Relaxed structures from a DFT study of one Fe atom on free-standing pristine monolayer 1T-SnS2

They can include metastable forms and reference structures, such as a clean host or a free molecule. Learned potentials proposed many of the starting structures, and made any amorphous part.

A slab (FeS32Sn16), relaxed in r2SCAN+rVV10:
49
Lattice="14.6204 0 0 -7.3102 12.6617 0 0 0 17" pbc="T T F"
S 8.222 8.759 6.812
S -4.382 12.245 6.786
S 6.205 12.246 6.786
S 4.567 2.647 6.994
S 8.222 2.647 6.973
S 11.877 2.647 6.995
S 0.912 2.651 7.021
S -0.899 5.805 7.008
S 2.722 5.805 7.007
S 6.397 5.803 6.999
S 10.048 5.803 7
S 0.911 8.944 6.984
S -2.743 8.954 6.997
S 4.567 8.954 6.996
S -0.906 12.141 6.966
S 2.729 12.142 6.966
Sn -6.399 11.103 7.655
Sn 6.404 1.591 8.442
Sn 10.04 1.591 8.443
Sn -2.705 11.084 8.417
Sn 0.912 11.071 8.443
Sn 4.529 11.085 8.416
Sn 2.758 1.609 8.462
Sn 13.685 1.609 8.463
Sn 8.222 4.742 8.454
Sn -2.74 4.753 8.476
Sn 0.912 4.758 8.491
Sn 4.563 4.753 8.475
Sn -4.556 7.896 8.458
Sn -0.903 7.906 8.47
Sn 2.727 7.906 8.469
Sn 6.38 7.896 8.457
S 4.565 0.509 9.892
S 8.221 0.542 9.907
S 11.878 0.51 9.893
S 0.909 0.59 9.938
S -0.919 3.706 9.947
S 2.744 3.706 9.946
S 6.414 3.685 9.925
S 10.03 3.686 9.926
S -2.744 6.863 9.936
S 4.568 6.863 9.935
S 8.222 6.891 9.911
S -0.907 10.023 9.91
S 2.731 10.022 9.909
S 0.912 6.86 9.951
S -4.41 9.994 9.976
S 6.234 9.997 9.974
Fe 8.222 11.021 10.214

A slab (FeS32Sn16, net moment 2 μB), relaxed in r2SCAN+rVV10:
49
Lattice="14.6204 0 0 -7.3102 12.6617 0 0 0 17" pbc="T T F"
S 4.651 2.688 6.481
S 8.212 2.687 6.48
S 6.431 5.77 6.48
S 0.887 2.667 6.589
S 11.978 2.666 6.588
S -0.878 5.787 6.593
S 2.763 5.833 6.553
S 10.1 5.834 6.552
S -2.74 9.011 6.594
S 0.983 9.01 6.594
S 4.567 9.043 6.589
S 8.297 9.044 6.588
S -4.56 12.1 6.589
S -0.879 12.142 6.553
S 2.803 12.098 6.589
S 6.431 12.157 6.741
Sn 2.866 1.657 7.941
Sn 9.998 1.657 7.938
Sn 6.432 7.833 7.939
Sn 6.432 1.599 7.987
Sn 4.599 4.774 7.988
Sn 8.265 4.774 7.986
Sn -0.878 1.67 8.081
Sn -2.713 4.786 8.052
Sn 0.956 4.787 8.054
Sn -4.524 7.922 8.053
Sn -0.879 7.936 8.066
Sn 2.767 7.922 8.055
Sn -6.305 11.069 8.08
Sn -2.689 11.1 8.054
Sn 0.932 11.1 8.054
Sn 4.548 11.069 8.082
S 6.432 3.715 9.435
S 4.653 0.553 9.484
S 8.211 0.554 9.483
S -0.879 3.727 9.546
S 2.803 3.755 9.484
S 10.06 3.755 9.482
S 4.583 6.837 9.484
S 8.281 6.837 9.483
S -2.74 6.861 9.534
S 0.983 6.862 9.535
S -4.524 10.041 9.546
S 2.766 10.041 9.547
S -0.879 10.086 9.535
S 0.936 0.543 9.683
S 11.928 0.543 9.683
S 6.432 10.062 9.683
Fe 6.432 12.157 10.52

A slab (FeS32Sn16), relaxed in r2SCAN+rVV10:
49
Lattice="14.6204 0 0 -7.3102 12.6617 0 0 0 17" pbc="T T F"
S 6.56 12.04 6.836
S 0.967 2.667 6.874
S 11.753 2.676 6.891
S -0.925 5.798 6.916
S 2.746 5.8 6.945
S 10.035 5.785 6.949
S 4.57 8.907 6.873
S 8.26 8.893 6.908
S -2.717 8.954 6.902
S 0.912 8.98 6.916
S -4.486 12.14 6.908
S -0.907 12.157 6.949
S 2.644 12.224 6.89
S 4.543 2.643 7.002
S 8.211 2.645 7.038
S 6.379 5.822 7.002
Sn -0.95 1.764 8.123
Sn 4.393 11.02 8.121
Sn -6.239 10.988 8.306
Sn 0.91 4.779 8.397
Sn 11.857 4.774 8.408
Sn -4.536 7.883 8.39
Sn -0.914 7.913 8.368
Sn 2.713 7.901 8.397
Sn -2.699 11.065 8.391
Sn 0.88 11.084 8.408
Sn 2.705 1.555 8.459
Sn 6.359 1.593 8.473
Sn 10.012 1.606 8.544
Sn 4.557 4.755 8.457
Sn 8.196 4.775 8.473
Sn 6.402 7.958 8.459
Fe 6.092 12.308 9.358
S -0.913 3.685 9.802
S -4.475 9.969 9.836
S 2.749 10.026 9.801
S 0.992 0.316 9.94
S 4.535 0.502 9.903
S 8.147 0.499 9.925
S 2.697 3.698 9.886
S 6.365 3.711 9.935
S 10.037 3.773 9.925
S -2.714 6.849 9.867
S 0.898 6.867 9.863
S 4.542 6.893 9.886
S 8.229 6.9 9.902
S -0.893 10.004 9.867
S 6.619 10.061 9.94
S 11.663 0.651 10.164

A slab (FeS32Sn16), relaxed in r2SCAN+rVV10:
49
Lattice="14.6204 0 0 -7.3102 12.6617 0 0 0 17" pbc="T T F"
S 6.406 12.381 6.836
S 4.578 2.608 7.133
S 8.221 2.608 7.133
S 0.98 2.688 7.074
S 11.82 2.688 7.074
S -0.91 5.838 7.063
S 2.784 5.818 7.097
S 10.016 5.818 7.097
S 4.717 8.793 7.06
S 8.084 8.793 7.061
S -2.756 9.008 7.114
S 0.935 9.008 7.113
S -0.91 12.151 7.136
S 6.4 5.694 7.165
S -4.572 12.128 7.198
S 2.75 12.128 7.197
Fe 6.401 10.373 7.643
Sn -0.91 1.627 8.456
Sn -2.748 4.784 8.526
Sn 0.927 4.784 8.526
Sn -0.911 7.925 8.542
Sn 2.786 7.929 8.54
Sn 10.013 7.93 8.542
Sn 2.757 1.614 8.592
Sn 6.4 1.581 8.632
Sn 10.043 1.613 8.59
Sn 4.563 4.703 8.61
Sn 8.237 4.703 8.609
Sn -2.713 11.096 8.603
Sn 0.892 11.096 8.603
Sn 6.4 7.731 8.696
Sn -6.253 11.201 8.878
Sn 4.433 11.199 8.878
S -0.91 3.707 9.961
S -2.746 6.882 9.998
S 0.925 6.882 9.997
S 4.563 0.533 10.084
S 8.238 0.533 10.084
S 0.888 0.655 10.11
S 11.913 0.655 10.108
S 2.72 3.698 10.051
S 6.4 3.663 10.098
S 10.08 3.697 10.05
S 4.524 6.788 10.092
S 8.275 6.788 10.092
S -4.514 9.99 10.126
S -0.91 10.016 10.055
S 2.693 9.99 10.126
S 6.4 9.835 10.164

A slab (FeS32Sn16), relaxed in r2SCAN+rVV10:
49
Lattice="14.6204 0 0 -7.3102 12.6617 0 0 0 17" pbc="T T F"
S 6.22 12.05 6.835
S 1.024 2.688 6.892
S 11.81 2.677 6.875
S -0.919 5.809 6.917
S 10.031 5.812 6.946
S 4.517 8.904 6.909
S 8.207 8.918 6.875
S -2.756 8.992 6.917
S 0.873 8.965 6.903
S -4.489 12.235 6.892
S -0.937 12.169 6.95
S 2.643 12.152 6.909
S 4.566 2.656 7.039
S 8.234 2.654 7.003
S 2.742 5.797 6.95
S 6.398 5.833 7.003
Sn -0.893 1.776 8.124
Sn -6.238 11.03 8.122
Sn 4.397 11 8.306
Sn -2.754 4.79 8.397
Sn 0.919 4.786 8.41
Sn -4.556 7.912 8.399
Sn -0.93 7.924 8.368
Sn 2.693 7.895 8.392
Sn -2.724 11.095 8.41
Sn 0.856 11.076 8.391
Sn 2.765 1.617 8.545
Sn 6.418 1.604 8.474
Sn 10.071 1.566 8.461
Sn 4.58 4.786 8.474
Sn 8.22 4.765 8.459
Sn 6.375 7.968 8.46
Fe 6.683 12.321 9.359
S -0.931 3.697 9.803
S -4.592 10.037 9.803
S 2.632 9.981 9.836
S 11.783 0.325 9.942
S 4.629 0.51 9.926
S 8.241 0.513 9.904
S 6.411 3.722 9.937
S 10.08 3.709 9.888
S 2.739 3.784 9.926
S -2.741 6.878 9.864
S 0.87 6.861 9.868
S 4.547 6.91 9.904
S 8.235 6.904 9.888
S -0.951 10.015 9.867
S 6.159 10.072 9.94
S 1.114 0.661 10.165

A slab (FeS32Sn16), relaxed in r2SCAN+rVV10:
49
Lattice="14.6204 0 0 -7.3102 12.6617 0 0 0 17" pbc="T T F"
S 8.443 8.864 6.835
S 0.944 2.621 7.115
S 4.589 2.647 7.137
S 11.878 2.615 7.099
S 8.201 2.665 7.134
S 10.07 5.742 7.075
S -0.879 5.804 7.065
S 2.789 5.817 7.115
S -2.661 9.016 7.075
S 0.951 9.013 7.099
S 4.493 9.199 7.062
S 6.177 12.116 7.062
S -0.93 12.172 7.134
S 6.399 5.829 7.198
S -4.572 12.15 7.198
S 2.653 12.207 7.167
Fe 6.704 9.868 7.642
Sn 13.705 1.557 8.543
Sn -2.71 4.74 8.528
Sn 0.929 4.761 8.543
Sn -4.526 7.91 8.456
Sn -0.873 7.922 8.528
Sn 2.781 7.96 8.542
Sn 2.774 1.614 8.604
Sn 6.401 1.602 8.633
Sn 10.023 1.631 8.612
Sn 4.576 4.736 8.604
Sn 8.25 4.741 8.592
Sn -2.703 11.092 8.592
Sn 0.876 11.112 8.612
Sn 4.417 11.188 8.698
Sn 6.437 7.75 8.877
Sn -6.217 11.158 8.877
S -0.892 3.693 9.999
S -2.724 6.87 9.962
S 0.943 6.872 9.999
S 4.574 0.534 10.085
S 0.917 0.607 10.127
S 8.203 0.561 10.1
S 11.848 0.623 10.094
S 2.741 3.715 10.056
S 6.412 3.717 10.084
S 10.072 3.731 10.052
S 4.52 6.848 10.127
S 8.354 6.839 10.109
S -4.469 9.952 10.109
S -0.917 10.019 10.052
S 2.662 10.035 10.094
S 6.239 10.136 10.165
